Relaxed structures: amorphous Hf62La38 oxynitride with 27% N

A learned potential made each cell by melting and quenching, and DFT then relaxed it at 0 K.

A cell of the glass, with its volume free (Hf24La15N17O45), relaxed in r2SCAN+rVV10:
101
Lattice="11.3603 0 0 0 11.3603 0 0 0 11.3603" pbc="T T T"
O 7.411 6.328 0.14
Hf 7.132 8.396 0.209
Hf 1.605 3.789 0.331
Hf 9.312 3.242 0.413
N 11.003 4.408 0.371
La 4.234 6.503 0.447
O 0.978 1.682 0.731
Hf 5.593 3.329 0.819
O 9.227 8.722 0.842
N 4.35 10.708 0.842
Hf 9.305 10.906 0.827
Hf 2.833 0.732 1.141
O 7.235 10.266 1.13
N 3.608 2.596 1.309
N 9.328 1.484 1.519
N 7.617 3.814 1.546
O 2.41 5.313 1.46
O 6.214 1.496 1.71
Hf 2.356 9.04 1.793
O 6.282 7.609 1.938
N 5.117 4.994 2.295
Hf 7.355 5.78 2.261
N 9.377 6.321 2.393
O 3.712 7.869 2.518
N 0.651 8.25 2.472
O 1.281 3.478 2.744
Hf 9.718 8.324 2.78
O 10.172 10.475 2.793
N 2.042 10.985 2.781
Hf 7.864 2.079 2.943
Hf 3.308 4.004 2.884
La 0.493 5.784 2.913
La 11.282 1.622 3.105
La 5.932 10 3.217
O 9.541 2.939 3.896
Hf 4.721 6.663 3.87
N 8.104 8.891 3.915
N 7.764 0.28 4.006
O 2.668 5.67 3.99
Hf 0.839 9.782 4.185
O 6.887 5.979 4.35
O 3.638 3.098 4.676
O 10.644 8.533 4.718
O 6.987 2.779 4.778
N 5.403 8.313 4.818
Hf 9.199 10.463 4.891
O 5.166 0.098 5.079
La 3.031 0.84 5.077
N 11.217 11.276 5.251
O 11.195 5.843 5.527
Hf 7.3 7.782 5.464
O 0.759 2.513 5.578
La 9.086 4.431 5.621
N 2.187 9.495 5.632
Hf 6.849 1.003 5.717
O 4.355 5.961 5.76
La 1.917 4.596 5.976
La 5.479 4.021 6.094
Hf 10.438 7.585 6.456
O 8.853 9.117 6.482
Hf 10.778 1.408 6.64
O 8.715 6.545 6.579
N 8.733 0.685 6.746
La 4.206 7.977 6.942
O 2.674 0.53 7.298
O 6.467 7.941 7.322
O 5.898 1.872 7.359
O 7.389 4.282 7.422
Hf 1.447 10.198 7.35
O 10.175 3.263 7.514
O 3.607 3.631 7.58
O 2.292 6.207 7.782
N 11.292 8.794 7.879
O 0.077 0.355 8.221
O 2.777 9.268 8.607
La 9.261 10.095 8.645
La 7.855 2.353 8.72
La 7.207 6.305 8.722
La 3.958 1.637 8.824
O 4.848 6.302 8.82
Hf 3.419 4.995 9.024
O 10.77 5.986 9.056
Hf 10.866 3.993 9.285
La 1.231 7.488 9.414
O 5.223 11.126 9.589
N 1.364 3.033 9.65
O 8.287 8.201 9.819
O 8.792 4.308 10.031
O 10.089 2.151 10.104
Hf 0.515 1.061 10.184
O 8.06 0.035 10.413
O 2.442 0.187 10.433
O 2.147 5.581 10.443
Hf 3.882 9.844 10.355
O 6.161 2.187 10.497
O 5.373 8.462 10.624
O 4.592 4.333 10.662
O 10.759 10.797 10.824
La 9.71 6.515 11.199
Hf 6.21 0.312 11.343
O 2.572 8.446 11.258

A cell of the glass, with its volume free (Hf24La14N16O45), relaxed in r2SCAN+rVV10:
99
Lattice="11.3339 0 0 0 11.3339 0 0 0 11.3339" pbc="T T T"
O 0.32 9.062 0.075
Hf 8.213 0.501 0.186
Hf 2.426 2.17 0.33
O 3.18 4.251 0.351
La 10.334 3.549 0.476
O 6.86 2.382 0.596
Hf 6.209 9.477 0.591
N 7.31 7.81 0.688
N 1.593 0.373 0.924
N 10.051 1.126 1.027
Hf 5.209 3.661 1.083
O 5.37 5.791 1.146
La 9.665 8.537 1.401
La 3.393 7.368 1.488
O 3.941 2.146 1.699
N 0.929 3.014 1.671
N 7.536 10.704 1.747
O 4.942 9.355 2.093
O 10.235 6.412 2.193
Hf 0.253 1.143 2.386
La 7.321 5.888 2.623
O 9.259 3.839 2.663
La 3.336 10.979 2.662
O 2.382 8.927 2.784
O 11.031 10.439 2.805
N 6.045 3.861 2.967
La 7.986 1.777 3.106
O 2.537 6.149 3.233
La 2.518 3.887 3.307
Hf 10.412 5.186 3.717
La 6.895 9.351 3.82
O 10.211 1.377 3.929
O 6.251 7.183 4.139
O 9.201 8.643 4.137
O 1.68 1.449 4.176
O 5.844 1.275 4.375
O 0.47 3.947 4.555
Hf 10.172 10.502 4.584
La 1.939 7.905 4.742
O 8.788 5.552 4.824
O 8.173 11.166 4.768
Hf 5.735 3.303 4.88
O 3.336 10.819 4.929
O 0.007 6.435 5.225
N 3.807 3.264 5.365
Hf 0.033 2.04 5.476
N 0.068 9.141 5.636
Hf 3.021 1.445 5.79
O 7.632 2.469 5.818
O 5.897 9.952 5.877
Hf 9.862 7.735 6.013
Hf 6.763 0.484 6.067
N 10.716 0.31 6.37
N 6.279 4.732 6.395
Hf 8.307 4.375 6.484
La 6.016 7.132 6.488
O 10.141 3.247 6.584
O 8.033 8.321 6.633
Hf 4.036 10.026 6.65
N 3.722 8.047 6.721
N 1.565 2.438 6.935
O 4.82 0.83 7.018
La 0.564 4.881 7.026
O 9.609 5.975 7.311
O 2.334 11.216 7.326
Hf 0.477 10.057 7.463
O 7.606 0.029 7.845
O 10.363 8.637 8.037
La 9.47 1.42 8.071
La 4.664 4.07 8.065
O 2.496 4.921 8.38
O 8.379 4.064 8.499
N 1.647 8.679 8.576
Hf 1.772 1.414 8.707
O 4.543 9.894 8.667
O 6.197 2.271 8.842
O 4.812 6.395 8.849
Hf 3.572 8.05 8.926
La 8.221 9.166 8.87
Hf 5.179 0.538 9.108
O 7.392 6.921 9.071
N 0.18 0.213 9.156
Hf 9.206 5.917 9.38
N 11.299 5.559 9.683
N 3.53 1.438 9.846
Hf 0.383 7.771 9.862
O 1.167 2.93 10.108
Hf 7.351 3.329 10.104
O 8.909 2.062 10.227
Hf 1.875 4.965 10.202
O 9.674 7.636 10.328
O 5.668 4.425 10.392
O 6.487 10.95 10.446
Hf 6.085 6.536 10.62
O 2.257 6.951 10.592
O 9.314 10.417 10.662
O 4.842 8.194 10.77
O 8.317 4.968 10.989
Hf 11.302 11.018 11.095

A cell of the glass, with its volume free (Hf24La15N17O45), relaxed in r2SCAN+rVV10:
101
Lattice="11.3459 0 0 0 11.3459 0 0 0 11.3459" pbc="T T T"
O 4.461 4.706 0.028
Hf 10.289 4.943 0.2
Hf 1.492 7.194 0.323
Hf 8.258 9.245 0.396
Hf 0.347 1.987 0.637
Hf 0.153 10.205 0.672
Hf 5.978 0.716 0.823
N 8.336 5.305 0.803
N 2.003 11.167 0.927
Hf 2.962 3.744 1.056
La 6.212 4.209 1.307
O 4.643 2.374 1.396
N 1.979 5.523 1.545
O 10.558 3.512 1.656
Hf 5.656 7.881 1.692
O 1.159 8.615 1.744
O 9.989 9.022 1.841
O 10.838 6.275 1.875
N 10.897 0.624 2.124
O 3.685 7.934 2.157
O 7.484 0.799 2.286
N 7.246 8.982 2.306
N 1.665 2.804 2.428
O 4.889 11.308 2.519
N 6.069 6.243 2.686
La 2.889 10.051 2.927
Hf 0.396 4.572 2.989
La 8.417 6.735 3.064
La 8.695 2.727 3.168
O 4.007 4.497 3.169
Hf 3.091 6.288 3.201
Hf 0.027 7.81 3.338
La 9.272 10.684 3.326
La 4.136 2.155 3.635
Hf 0.714 1.414 3.693
O 9.622 4.862 3.842
O 6.499 3.528 4.011
N 1.196 6.227 4.218
O 0.975 9.289 4.331
O 2.444 0.694 4.431
La 6.299 10.705 4.389
O 11.275 3.084 4.454
Hf 5.601 5.495 4.617
N 9.895 8.026 4.781
O 4.452 9.556 4.924
O 10.989 0.223 4.96
N 3.924 6.659 5.113
N 8.298 1.605 5.192
N 6.989 6.787 5.421
O 5.218 1.203 5.501
O 9.045 10.263 5.701
Hf 11.114 9.614 5.985
Hf 6.693 2.554 6.066
La 10.174 4.612 6.089
Hf 1.99 6.716 6.245
Hf 8.391 8.275 6.293
O 5.636 4.376 6.398
Hf 4.975 8.23 6.479
O 6.71 9.457 6.537
Hf 9.775 1.005 6.553
La 2.967 0.142 6.814
O 8.131 3.8 7.048
N 1.162 8.408 7.092
O 0.752 5.49 7.243
O 10.646 2.674 7.32
O 8.912 6.513 7.307
Hf 7.052 5.548 7.368
O 0.05 11.149 7.364
O 3.434 7.177 7.631
O 9.797 9.058 7.794
N 4.243 9.703 7.828
O 6.333 1.766 7.971
O 6.127 7.265 8.014
O 2.867 1.77 8.349
N 8.911 0.511 8.415
Hf 2.552 8.812 8.662
La 6.382 10.821 8.66
La 1.24 3.518 8.795
O 3.275 4.511 8.797
La 10.724 7.147 8.788
O 2.037 10.653 9.009
Hf 10.372 10.708 9.102
La 8.481 2.821 9.329
N 6.644 4.836 9.324
La 4.785 2.896 9.402
La 4.533 6.279 9.556
O 9.449 5.264 9.667
O 8.794 7.939 10.333
Hf 7.765 6.186 10.421
O 2.932 7.794 10.436
O 0.239 0.489 10.47
Hf 2.571 0.567 10.471
O 4.617 0.592 10.465
O 0.491 5.899 10.518
O 0.384 8.765 10.465
O 10.627 3.105 10.568
N 2.11 2.608 10.949
O 6.873 2.248 11.148
O 6.797 10.471 11.07
O 9.598 10.513 11.055
O 6.232 7.374 11.219

A cell of the glass, with its volume free (Hf24La15N17O45), relaxed in r2SCAN+rVV10:
101
Lattice="11.396 0 0 0 11.396 0 0 0 11.396" pbc="T T T"
O 7.856 2.185 0.148
Hf 8.922 5.978 0.108
O 7.454 10.691 0.098
Hf 3.946 2.403 0.231
O 1.388 8.452 0.316
La 1.012 10.895 0.575
O 9.793 4.256 0.676
La 5.151 5.706 0.716
N 5.34 8.182 0.74
Hf 6.569 0.85 1.085
La 0.729 3.365 1.086
O 2.336 1.442 1.236
Hf 7.362 8.789 1.166
O 3.245 4.101 1.58
O 1.094 5.796 1.597
O 3.246 9.82 1.654
N 8.505 6.984 1.798
O 5.105 2.075 1.898
Hf 8.956 2.874 1.983
La 10.675 8.286 2.252
O 5.889 10.56 2.264
O 10.684 2.05 2.379
O 8.755 9.632 2.431
O 6.178 5.087 2.615
O 3.616 6.957 2.707
O 0.291 10.337 2.676
N 7.676 1.439 2.752
Hf 4.587 8.713 2.863
La 3.759 0.415 2.953
Hf 2.81 5.188 3.132
N 8.791 4.326 3.475
Hf 7.623 6.172 3.511
O 6.417 8.045 3.47
La 6.22 3.123 3.945
O 1.19 4.346 3.921
O 10.855 6.764 4.006
La 7.546 10.84 3.998
La 11.249 0.451 4.268
Hf 10.606 4.736 4.39
O 3.884 4.284 4.646
N 4.127 9.755 4.661
O 5.599 0.963 4.836
O 2.477 1.065 4.779
O 11.007 2.715 5.238
O 6.681 5.103 5.27
O 8.195 7.14 5.311
O 9.646 10.298 5.415
O 1.082 10.504 5.811
La 1.984 3.171 6.017
La 6.087 8.303 5.994
Hf 3.147 10.927 6.002
La 10.392 7.775 6.091
O 8.373 1.429 6.154
O 4.324 6.885 6.153
N 10.169 5.186 6.286
Hf 4.915 4.954 6.505
O 7.041 10.466 6.531
Hf 6.268 1.104 6.74
Hf 8.102 5.501 6.814
O 5.651 2.967 6.858
Hf 9.93 2.768 6.98
Hf 8.963 11.043 7.144
O 4.622 0.149 7.568
O 2.092 1.145 7.586
N 3.191 4.743 7.607
O 0.608 6.758 7.736
O 2.606 9.802 7.666
Hf 0.72 10.695 7.769
N 0.3 3.512 7.906
N 6.336 5.472 7.938
La 2.907 7.448 7.862
O 10.697 9.357 7.915
N 10.573 0.881 7.964
N 8.717 7.104 8.09
N 8.91 4.043 8.254
O 5.661 8.28 8.405
Hf 10.795 5.299 8.461
O 7.322 1.023 8.568
O 8.542 10.149 8.909
Hf 0.745 1.994 9.122
Hf 3.417 0.382 9.216
Hf 6.964 6.962 9.194
La 6.748 3.361 9.36
La 6.25 10.294 9.479
Hf 3.01 4.556 9.564
Hf 9.695 8.531 9.65
O 1.434 11.288 9.635
O 2.624 2.351 9.929
O 3.781 9.919 10.007
O 1.046 4.597 10.293
N 3.07 6.631 10.323
La 9.234 0.56 10.372
N 10.558 6.691 10.398
N 4.693 3.986 10.54
N 4.961 0.91 10.658
O 7.168 5.421 10.678
N 7.992 8.058 10.701
O 11.224 1.735 10.881
O 10.416 9.936 10.963
Hf 1.098 6.516 11.179
Hf 3.488 8.586 11.375

A cell of the glass, with its volume free (Hf24La14N16O45), relaxed in r2SCAN+rVV10:
99
Lattice="11.3266 0 0 0 11.3266 0 0 0 11.3266" pbc="T T T"
La 8.524 8.518 0.121
O 2.029 0.805 0.28
O 11.212 2.75 0.287
La 1.665 9.828 0.357
O 8.224 10.771 0.555
O 1.726 5.346 0.678
O 4.16 10.328 0.802
N 6.039 8.124 0.914
O 10.533 5.288 1.028
O 8.027 5.985 1.035
Hf 3.964 1.059 1.132
O 8.396 2.671 1.069
O 10.951 8.159 1.077
O 4.556 5.711 1.212
La 10.085 0.941 1.342
O 3.397 3.075 1.333
N 5.939 1.197 1.748
Hf 0.581 3.872 1.858
O 2.72 7.981 1.892
Hf 4.644 7.502 2.334
La 6.732 10.384 2.452
O 0.43 10.523 2.451
Hf 9.453 6.046 2.643
O 8.534 8.486 2.609
Hf 7.257 2.369 2.676
O 6.118 4.026 2.819
Hf 4.143 4.317 2.773
N 0.595 2.055 2.957
Hf 1.524 6.757 3.051
Hf 10.34 9.126 3.055
O 3.476 0.525 3.198
N 8.506 0.652 3.201
O 2.085 4.794 3.294
N 10.575 4.455 3.49
Hf 1.591 0.416 3.687
N 10.941 7.299 3.674
O 5.494 8.719 3.733
O 4.659 6.073 3.837
O 8.123 6.033 4.128
N 2.306 7.383 4.677
Hf 0.192 2.99 4.773
O 4.182 3.572 4.774
N 6.978 2.376 4.928
O 9.815 9.581 4.9
La 6.353 4.771 5.11
Hf 8.371 0.919 5.199
La 7.743 8.316 5.195
O 1.642 10.344 5.182
La 4.875 1.408 5.448
O 1.647 1.605 5.464
La 3.894 9.125 5.457
O 6.779 10.793 5.471
N 9.881 2.346 5.724
La 9.615 5.086 5.86
La 2.972 5.463 5.928
La 0.454 8.383 5.927
O 0.821 4.361 6.298
N 7.88 6.526 6.846
O 3.56 11.016 6.868
Hf 1.59 0.311 7.04
O 5.084 5.595 6.997
O 5.912 8.624 6.986
O 2.757 8.029 7.091
O 10.877 6.654 7.207
N 8.647 0.331 7.532
O 8.648 9.073 7.589
O 0.415 10.047 7.636
Hf 6.962 10.495 7.603
O 5.708 0.895 7.695
Hf 9.582 2.186 7.833
Hf 6.19 6.894 8.028
N 9.77 4.215 8.109
O 11.232 1.18 8.219
Hf 0.411 4.876 8.295
Hf 9.219 7.208 8.405
O 2.345 5.726 8.563
N 2.433 1.179 8.702
Hf 10.132 10.488 8.659
Hf 4.173 0.211 8.867
Hf 2.959 7.627 8.968
O 1.241 3.554 9.535
O 3.393 9.687 9.572
N 6.248 10.321 9.588
O 8.856 2.133 9.746
O 10.683 6.048 9.74
N 7.639 6.787 9.693
O 9.975 8.72 9.658
N 4.802 7.174 9.765
Hf 0.931 1.601 10.064
O 1.561 7.915 10.337
O 4.586 1.445 10.51
La 3.57 4.266 10.534
O 5.932 4.314 10.521
O 11.045 11.196 10.451
La 6.977 1.224 10.695
La 9.076 4.26 10.658
Hf 5.079 9.139 10.697
Hf 6.291 6.142 11.252
Hf 0.38 6.641 11.296
